Relaxed structures from a DFT study of SiH2I2 adsorbed on α-cristobalite SiO2(101) with 2.4 OSiMe3 and 2.4 OH per nm²

They can include metastable forms and reference structures, such as a clean host or a free molecule. Learned potentials proposed many of the starting structures, and made any amorphous part.

A slab (C12H50I2O64Si37), relaxed in r2SCAN+rVV10 with the first 40 atoms held:
165
Lattice="12.8567 0 0 -2.0524 12.6918 0 0 0 33" pbc="T T F"
H 7.08 2.814 5
H 3.353 5.987 5
H -0.375 9.16 5
H 8.755 12.333 5
H 1.73 0.184 5.474
H 10.859 3.357 5.474
H 7.132 6.53 5.474
H 3.405 9.703 5.474
O 5.86 1.102 6.332
O 2.133 4.275 6.332
O 11.262 7.448 6.332
O 7.535 10.621 6.332
Si 6.589 2.542 6.355
Si 2.862 5.715 6.355
Si -0.866 8.888 6.355
Si 8.264 12.061 6.355
Si 2.254 0.294 6.843
O 9.267 0.518 6.773
Si 11.383 3.467 6.843
O 5.539 3.691 6.773
Si 7.656 6.64 6.843
O 1.812 6.864 6.773
Si 3.929 9.813 6.843
O 10.941 10.037 6.773
O 0 2.816 6.898
O 9.129 5.989 6.898
O 5.402 9.162 6.898
O 1.675 12.335 6.898
Si 5.232 0.017 7.345
O 2.383 1.84 7.29
Si 1.505 3.19 7.345
O 11.512 5.013 7.29
Si 10.634 6.363 7.345
O 7.785 8.186 7.29
Si 6.907 9.536 7.345
O 4.058 11.358 7.29
O 7.806 2.577 7.414
O 4.078 5.75 7.414
O 0.351 8.923 7.414
O 9.48 12.096 7.414
Si 9.103 1.722 7.833
Si 5.377 4.892 7.847
Si 1.648 8.068 7.839
O 10.41 2.67 7.867
O 6.681 5.845 7.866
O 2.957 9.015 7.866
Si 10.778 11.235 7.855
O -0.774 12.19 7.865
O 5.272 0.63 8.839
O 1.535 3.809 8.845
O 10.67 7.003 8.829
O 6.937 10.15 8.847
O 8.87 1.119 9.305
O 5.185 4.295 9.334
O 1.426 7.48 9.322
O 10.594 10.647 9.35
O 9.595 5.073 10.209
Si 4.838 0.188 10.329
O 0.496 1.879 10.263
Si 1.125 3.367 10.345
Si 10.244 6.552 10.318
O 5.864 8.23 10.257
Si 6.504 9.712 10.341
O 2.122 11.407 10.259
O 11.093 0.576 10.624
Si 9.597 1.16 10.74
O 7.371 3.764 10.748
O 3.627 6.924 10.67
Si 5.861 4.327 10.802
Si 2.131 7.515 10.771
O -0.113 10.114 10.82
Si -1.625 10.677 10.839
O 3.734 1.22 10.893
O 9.141 7.569 10.913
O 5.399 10.729 10.941
O 0.013 4.369 10.957
O 6.119 0.244 11.307
Si 12.543 0.898 11.265
O 9.694 2.672 11.311
O 2.404 3.425 11.326
Si 8.878 4.064 11.255
O 11.531 6.588 11.286
Si 5.096 7.228 11.271
O 7.765 9.753 11.344
Si 1.396 10.418 11.323
O 5.915 5.84 11.386
O 2.208 9.018 11.368
O -1.572 12.191 11.424
O 8.734 0.244 11.736
O 4.99 3.395 11.785
O 1.273 6.581 11.757
O 10.337 9.757 11.818
Si 5.319 12.07 11.847
Si 3.634 2.516 11.855
Si -0.089 5.717 11.852
Si 8.995 8.856 11.889
O 12.432 1.541 12.75
H 12.054 2.421 12.845
O 8.944 4.664 12.759
O 5.039 7.835 12.774
O 1.467 11.025 12.824
H 8.453 5.469 12.949
H 4.636 8.7 12.902
H 1.046 11.869 13.013
O 3.389 2.014 13.361
O -0.309 5.346 13.399
O 8.722 8.354 13.385
O 5.139 11.703 13.4
H -0.074 8.446 13.513
H 7.628 2.139 13.61
H 11.089 8.103 13.878
H 5.944 1.74 13.952
H 6.749 6.049 14.143
H 3.858 4.995 14.162
H 9.864 0.417 14.311
C -0.754 8.041 14.269
H 6.38 9.874 14.292
C 6.958 1.698 14.353
H 0.952 3.666 14.417
H 2.182 6.824 14.593
H 5.247 4.037 14.676
Si -0.231 6.328 14.752
Si 5.427 12.645 14.752
Si 3.192 2.701 14.868
C 4.203 4.266 14.9
Si 8.004 8.07 14.853
I -1.626 11.779 14.94
H 8.241 5.561 14.991
C 7.439 6.299 14.955
H 0.842 2.036 15.075
C 1.381 2.982 15.149
H -0.688 8.706 15.133
C 6.526 9.17 15.11
C 7.25 12.677 15.144
H 7.002 2.336 15.24
H 5.614 8.577 15.203
C 1.512 6.479 15.385
H 7.669 11.694 15.354
H 10.489 5.454 15.636
H 1.917 5.559 15.798
H 3.377 11.78 15.802
H 3.418 0.489 15.944
H 4.168 4.75 15.879
H 6.865 6.191 15.881
H 9.482 0.618 16.019
C 11.517 5.509 16.001
H 6.649 9.746 16.029
C 3.802 1.493 16.142
H 1.207 3.393 16.147
C 4.418 11.883 16.113
H 4.888 1.432 16.176
H 11.856 4.486 16.182
H 1.524 7.238 16.173
H 10.128 7.818 16.154
C 9.232 8.433 16.202
H 9.538 9.481 16.159
H 4.785 10.885 16.357
H 11.514 6.037 16.958
H 4.438 12.483 17.026
H 3.452 1.79 17.134
H 8.755 8.264 17.172
Si -1.113 11.576 17.305
I 0.838 10.161 17.71
H 1.24 0.228 17.839
H 10.588 10.97 17.996

A slab (C12H50I2O64Si37), relaxed in r2SCAN+rVV10 with the first 40 atoms held:
165
Lattice="12.8567 0 0 -2.0524 12.6918 0 0 0 33" pbc="T T F"
H 7.08 2.814 5
H 3.353 5.987 5
H -0.375 9.16 5
H 8.755 12.333 5
H 1.73 0.184 5.474
H 10.859 3.357 5.474
H 7.132 6.53 5.474
H 3.405 9.703 5.474
O 5.86 1.102 6.332
O 2.133 4.275 6.332
O 11.262 7.448 6.332
O 7.535 10.621 6.332
Si 6.589 2.542 6.355
Si 2.862 5.715 6.355
Si -0.866 8.888 6.355
Si 8.264 12.061 6.355
Si 2.254 0.294 6.843
O 9.267 0.518 6.773
Si 11.383 3.467 6.843
O 5.539 3.691 6.773
Si 7.656 6.64 6.843
O 1.812 6.864 6.773
Si 3.929 9.813 6.843
O 10.941 10.037 6.773
O 0 2.816 6.898
O 9.129 5.989 6.898
O 5.402 9.162 6.898
O 1.675 12.335 6.898
Si 5.232 0.017 7.345
O 2.383 1.84 7.29
Si 1.505 3.19 7.345
O 11.512 5.013 7.29
Si 10.634 6.363 7.345
O 7.785 8.186 7.29
Si 6.907 9.536 7.345
O 4.058 11.358 7.29
O 7.806 2.577 7.414
O 4.078 5.75 7.414
O 0.351 8.923 7.414
O 9.48 12.096 7.414
Si 9.105 1.72 7.844
Si 5.376 4.892 7.845
Si 1.648 8.071 7.833
O 10.409 2.672 7.866
O 6.682 5.843 7.866
O 2.958 9.015 7.865
Si 10.777 11.234 7.852
O -0.775 12.19 7.865
O 5.288 0.637 8.838
O 10.677 6.989 8.833
O 6.975 10.159 8.834
O 1.485 3.795 8.861
O 8.908 1.124 9.329
O 5.167 4.298 9.329
O 1.416 7.49 9.312
O 10.582 10.625 9.335
O 5.936 8.192 10.21
O 2.107 11.399 10.19
Si 4.84 0.17 10.317
O 0.473 1.899 10.346
O 9.666 5.045 10.264
Si 10.28 6.541 10.33
Si 6.538 9.688 10.312
Si 1.121 3.377 10.387
O 3.658 6.954 10.583
O 11.092 0.586 10.746
O 7.385 3.795 10.679
Si 2.163 7.534 10.737
Si 9.582 1.144 10.796
Si 5.866 4.325 10.785
O -0.105 10.068 10.765
Si -1.61 10.652 10.811
O 3.742 1.195 10.903
O 9.158 7.544 10.914
O 5.399 10.688 10.864
O 0.05 4.377 11.086
Si 5.115 7.232 11.223
O 6.103 0.176 11.321
Si 12.572 0.867 11.34
O 2.451 3.429 11.303
Si 8.863 4.064 11.272
O 11.575 6.615 11.285
O 2.234 9.035 11.345
O 7.785 9.746 11.329
Si 1.395 10.416 11.266
O 9.63 2.649 11.4
O 5.894 5.828 11.393
O -1.52 12.166 11.371
O 1.336 6.592 11.734
O 8.702 0.195 11.754
Si 3.663 2.507 11.845
O 5.037 3.357 11.767
O 10.354 9.743 11.803
Si 5.309 11.986 11.826
Si -0.046 5.775 11.903
Si 9.011 8.845 11.873
O 5.01 7.879 12.704
O 8.834 4.681 12.774
H 4.667 8.773 12.803
O 1.439 11.076 12.75
O 12.565 1.392 12.87
H 8.493 5.572 12.899
H 1.025 11.936 12.874
H 12.083 2.189 13.111
H 0.047 8.671 13.159
O 5.123 11.474 13.337
O 3.423 2.03 13.36
O 8.721 8.333 13.359
O -0.249 5.603 13.495
H 7.576 1.774 13.78
H 5.842 1.496 13.946
H 11.325 8.406 13.884
H 2.541 6.984 14.041
C -0.46 8.392 14.085
H 4.189 4.961 14.174
H 1.153 3.925 14.329
C 6.805 1.367 14.441
H 6.239 9.565 14.593
H 5.474 3.876 14.7
Si 0.139 6.736 14.674
H -0.238 9.175 14.815
Si 5.118 12.269 14.804
Si 3.283 2.747 14.859
C 4.453 4.2 14.913
H 7.586 12.458 14.905
H 0.895 2.322 15.013
H 7.617 5.812 14.99
C 1.977 6.822 14.961
H 5.831 7.893 14.955
Si 8.279 8.199 14.95
C 1.507 3.224 15.084
H 9.372 5.963 15.09
I 10.324 3.037 15.224
C 6.51 8.707 15.209
H 6.814 1.975 15.349
H 2.857 11.436 15.333
H 2.361 5.923 15.442
C 8.431 6.406 15.416
H 9.482 10.273 15.517
H 2.186 7.666 15.626
C 6.797 12.17 15.606
C 3.833 11.393 15.821
H 4.447 4.68 15.895
H 4.112 10.341 15.919
H 3.153 0.55 15.972
H 10.431 8.869 16.005
C 9.419 9.272 15.952
H 7.034 11.184 16.001
H 1.343 3.669 16.069
H 4.758 1.246 16.209
C 3.697 1.48 16.156
C -0.658 6.249 16.283
H 11.109 6.265 16.259
H 6.35 8.974 16.257
H 8.881 0.185 16.44
H 8.371 6.29 16.503
H -0.344 5.249 16.586
H 3.736 11.809 16.826
I 12.597 0.154 17.043
H 9.047 9.383 16.974
H 3.382 1.849 17.136
H -0.33 6.949 17.057
Si 11.269 2.181 17.3
H 12.138 3.224 17.883
H 10.147 1.867 18.208

A slab (C12H50I2O64Si37), relaxed in r2SCAN+rVV10 with the first 40 atoms held:
165
Lattice="12.8567 0 0 -2.0524 12.6918 0 0 0 33" pbc="T T F"
H 7.08 2.814 5
H 3.353 5.987 5
H -0.375 9.16 5
H 8.755 12.333 5
H 1.73 0.184 5.474
H 10.859 3.357 5.474
H 7.132 6.53 5.474
H 3.405 9.703 5.474
O 5.86 1.102 6.332
O 2.133 4.275 6.332
O 11.262 7.448 6.332
O 7.535 10.621 6.332
Si 6.589 2.542 6.355
Si 2.862 5.715 6.355
Si -0.866 8.888 6.355
Si 8.264 12.061 6.355
Si 2.254 0.294 6.843
O 9.267 0.518 6.773
Si 11.383 3.467 6.843
O 5.539 3.691 6.773
Si 7.656 6.64 6.843
O 1.812 6.864 6.773
Si 3.929 9.813 6.843
O 10.941 10.037 6.773
O 0 2.816 6.898
O 9.129 5.989 6.898
O 5.402 9.162 6.898
O 1.675 12.335 6.898
Si 5.232 0.017 7.345
O 2.383 1.84 7.29
Si 1.505 3.19 7.345
O 11.512 5.013 7.29
Si 10.634 6.363 7.345
O 7.785 8.186 7.29
Si 6.907 9.536 7.345
O 4.058 11.358 7.29
O 7.806 2.577 7.414
O 4.078 5.75 7.414
O 0.351 8.923 7.414
O 9.48 12.096 7.414
Si 9.105 1.724 7.832
Si 5.377 4.892 7.846
Si 1.648 8.067 7.843
O 10.411 2.671 7.865
O 6.681 5.846 7.865
O 2.957 9.014 7.866
Si 10.777 11.233 7.854
O -0.774 12.187 7.866
O 5.274 0.644 8.834
O 1.56 3.797 8.846
O 10.674 7.002 8.832
O 6.899 10.151 8.85
O 8.886 1.122 9.305
O 5.187 4.293 9.331
O 1.431 7.484 9.331
O 10.575 10.633 9.341
O 9.657 5.033 10.194
O 2.178 11.355 10.184
Si 4.871 0.147 10.315
O 0.555 1.839 10.268
Si 1.177 3.328 10.344
Si 10.283 6.52 10.323
O 5.917 8.191 10.278
Si 6.53 9.685 10.355
O 11.13 0.588 10.612
Si 9.626 1.147 10.734
O 7.403 3.782 10.711
O 3.644 6.939 10.661
O -0.094 10.094 10.728
Si 5.88 4.301 10.791
Si 2.138 7.501 10.781
Si -1.611 10.646 10.816
O 3.752 1.128 10.943
O 0.063 4.325 10.952
O 9.175 7.504 10.965
O 5.429 10.655 11.045
Si 8.904 4.055 11.244
Si 1.403 10.405 11.247
O 6.16 0.192 11.277
Si 12.583 0.868 11.268
O 9.693 2.649 11.337
O 2.467 3.38 11.313
O 11.584 6.548 11.274
Si 5.111 7.206 11.281
O 7.841 9.743 11.284
O 5.893 5.799 11.413
O 2.192 9.003 11.399
O -1.55 12.153 11.405
O 8.78 0.191 11.704
O 5.053 3.307 11.749
O 1.307 6.544 11.77
O 10.395 9.698 11.806
Si 3.682 2.46 11.863
Si -0.05 5.665 11.851
Si 9.03 8.833 11.888
Si 5.355 12.05 11.874
O 8.959 4.685 12.737
O 1.427 11.119 12.71
O 12.483 1.492 12.761
O 5.045 7.819 12.783
H 1.041 12.002 12.775
H 12.14 2.385 12.87
H 8.442 5.477 12.912
H 4.668 8.698 12.893
O 3.45 2.003 13.386
O -0.282 5.236 13.38
O 8.695 8.395 13.39
H 7.918 2.258 13.531
O 5.175 11.809 13.455
H -0.341 8.268 13.557
H 3.555 5.083 13.816
H 10.853 7.779 13.863
H 10.124 0.435 13.994
H 6.248 1.905 13.983
H 6.68 6.114 14.013
H 6.302 9.864 14.224
C 7.287 1.843 14.319
H 5.077 4.359 14.345
C -1.007 7.812 14.296
H 0.881 3.53 14.438
C 4.025 4.494 14.61
Si 7.774 0.086 14.714
Si 3.222 2.827 14.824
Si -0.396 6.133 14.785
Si 7.943 8.088 14.839
H 1.389 9.326 14.841
H 8.116 5.582 14.931
C 7.326 6.332 14.867
H 1.989 6.775 14.875
C 7.58 12.675 14.857
H 7.945 11.65 14.952
H 0.98 1.887 15.07
C 6.51 9.247 15.098
H 7.398 2.494 15.192
C 1.399 2.891 15.153
H -1.048 8.483 15.154
I -0.968 11.578 15.175
H 2.265 11.61 15.178
H 5.602 8.689 15.334
H 10.314 5.097 15.41
H 3.987 5.09 15.524
Si 1.251 10.611 15.543
C 1.268 6.362 15.585
H 9.96 0.533 15.745
H 6.703 6.211 15.759
C 11.296 5.187 15.88
H 6.718 9.917 15.933
H 11.677 4.176 16.044
H 1.687 5.445 15.996
H 5.125 1.851 16.095
C 4.044 1.914 16.217
H 1.193 3.258 16.161
C 9.149 8.345 16.231
H 9.615 9.332 16.186
H 3.644 0.905 16.337
H 9.939 7.597 16.254
H 4.882 11.096 16.334
C 4.909 12.184 16.279
H 1.166 7.08 16.405
H 3.885 12.543 16.373
H 11.17 5.659 16.857
H 5.462 12.547 17.15
H 3.849 2.45 17.151
H 8.602 8.28 17.176
I 1.555 10.129 17.932

A slab (C12H50I2O64Si37), relaxed in r2SCAN+rVV10 with the first 40 atoms held:
165
Lattice="12.8567 0 0 -2.0524 12.6918 0 0 0 33" pbc="T T F"
H 7.08 2.814 5
H 3.353 5.987 5
H -0.375 9.16 5
H 8.755 12.333 5
H 1.73 0.184 5.474
H 10.859 3.357 5.474
H 7.132 6.53 5.474
H 3.405 9.703 5.474
O 5.86 1.102 6.332
O 2.133 4.275 6.332
O 11.262 7.448 6.332
O 7.535 10.621 6.332
Si 6.589 2.542 6.355
Si 2.862 5.715 6.355
Si -0.866 8.888 6.355
Si 8.264 12.061 6.355
Si 2.254 0.294 6.843
O 9.267 0.518 6.773
Si 11.383 3.467 6.843
O 5.539 3.691 6.773
Si 7.656 6.64 6.843
O 1.812 6.864 6.773
Si 3.929 9.813 6.843
O 10.941 10.037 6.773
O 0 2.816 6.898
O 9.129 5.989 6.898
O 5.402 9.162 6.898
O 1.675 12.335 6.898
Si 5.232 0.017 7.345
O 2.383 1.84 7.29
Si 1.505 3.19 7.345
O 11.512 5.013 7.29
Si 10.634 6.363 7.345
O 7.785 8.186 7.29
Si 6.907 9.536 7.345
O 4.058 11.358 7.29
O 7.806 2.577 7.414
O 4.078 5.75 7.414
O 0.351 8.923 7.414
O 9.48 12.096 7.414
Si 9.105 1.724 7.831
Si 5.377 4.892 7.845
Si 1.648 8.067 7.843
O 10.411 2.672 7.865
O 6.681 5.846 7.866
O 2.957 9.014 7.866
Si 10.777 11.233 7.855
O -0.774 12.187 7.866
O 5.274 0.641 8.836
O 1.557 3.798 8.845
O 10.673 7.005 8.831
O 6.899 10.152 8.849
O 8.889 1.119 9.304
O 5.183 4.291 9.329
O 1.43 7.483 9.33
O 10.578 10.632 9.342
O 9.652 5.04 10.191
O 2.168 11.356 10.185
Si 4.864 0.147 10.316
O 0.549 1.843 10.268
Si 1.174 3.33 10.344
Si 10.28 6.526 10.322
O 5.912 8.195 10.279
Si 6.526 9.689 10.353
O 11.128 0.584 10.623
Si 9.626 1.15 10.734
O 7.403 3.777 10.701
O 3.643 6.934 10.657
O -0.098 10.086 10.739
Si 5.88 4.298 10.786
Si 2.139 7.5 10.78
Si -1.612 10.647 10.819
O 3.745 1.13 10.941
O 0.061 4.327 10.954
O 9.175 7.513 10.963
O 5.426 10.663 11.04
Si 8.902 4.056 11.237
O 6.149 0.191 11.286
Si 12.584 0.869 11.27
O 9.698 2.654 11.329
O 2.466 3.383 11.31
O 11.582 6.551 11.271
Si 5.11 7.203 11.278
O 7.835 9.748 11.285
Si 1.401 10.402 11.25
O 5.897 5.798 11.406
O 2.196 9.002 11.396
O -1.544 12.156 11.403
O 8.771 0.204 11.707
O 5.054 3.306 11.746
O 1.306 6.546 11.77
O 10.387 9.708 11.812
Si 3.68 2.462 11.861
Si -0.052 5.669 11.851
Si 9.024 8.838 11.89
Si 5.351 12.054 11.876
O 8.948 4.684 12.731
O 1.43 11.114 12.714
O 12.49 1.495 12.764
O 5.04 7.809 12.782
H 1.053 12 12.778
H 12.143 2.386 12.87
H 8.426 5.472 12.907
H 4.671 8.691 12.895
O 3.447 2.011 13.386
O -0.286 5.245 13.381
O 8.679 8.396 13.388
H -0.355 8.278 13.545
O 5.179 11.806 13.456
H 8.013 2.251 13.568
H 3.555 5.094 13.795
H 10.843 7.78 13.859
H 10.16 0.301 13.979
H 6.327 1.926 13.982
H 6.697 6.093 14.039
H 6.282 9.854 14.236
C 7.357 1.838 14.337
H 5.08 4.374 14.321
C -1.016 7.822 14.289
H 0.887 3.543 14.451
C 4.03 4.511 14.59
Si 7.799 0.066 14.72
Si 3.231 2.843 14.82
Si -0.394 6.15 14.783
Si 7.937 8.089 14.842
H 8.156 5.585 14.936
C 7.353 6.322 14.884
H 1.99 6.798 14.859
H 1.378 9.341 14.853
C 7.602 12.607 14.867
H 7.934 11.579 15.022
H 0.99 1.904 15.093
H -1.059 8.499 15.143
C 6.476 9.213 15.096
H 7.464 2.473 15.222
C 1.41 2.908 15.165
I -0.971 11.6 15.177
H 2.265 11.621 15.187
H 5.572 8.63 15.285
H 10.327 5.097 15.416
H 3.995 5.111 15.501
C 1.273 6.387 15.574
Si 1.244 10.628 15.552
H 9.999 0.505 15.722
H 6.745 6.19 15.784
C 11.306 5.204 15.888
H 1.694 5.474 15.99
H 6.646 9.859 15.959
H 5.152 1.875 16.062
H 11.697 4.2 16.066
C 4.074 1.94 16.206
H 1.214 3.282 16.172
C 9.14 8.38 16.23
H 9.599 9.37 16.17
H 3.675 0.932 16.341
H 9.937 7.639 16.265
H 4.846 11.089 16.322
C 4.915 12.176 16.279
H 1.173 7.11 16.39
H 3.904 12.572 16.377
H 11.172 5.687 16.859
H 3.897 2.483 17.14
H 8.593 8.326 17.176
H 5.481 12.509 17.154
I 1.543 10.152 17.942
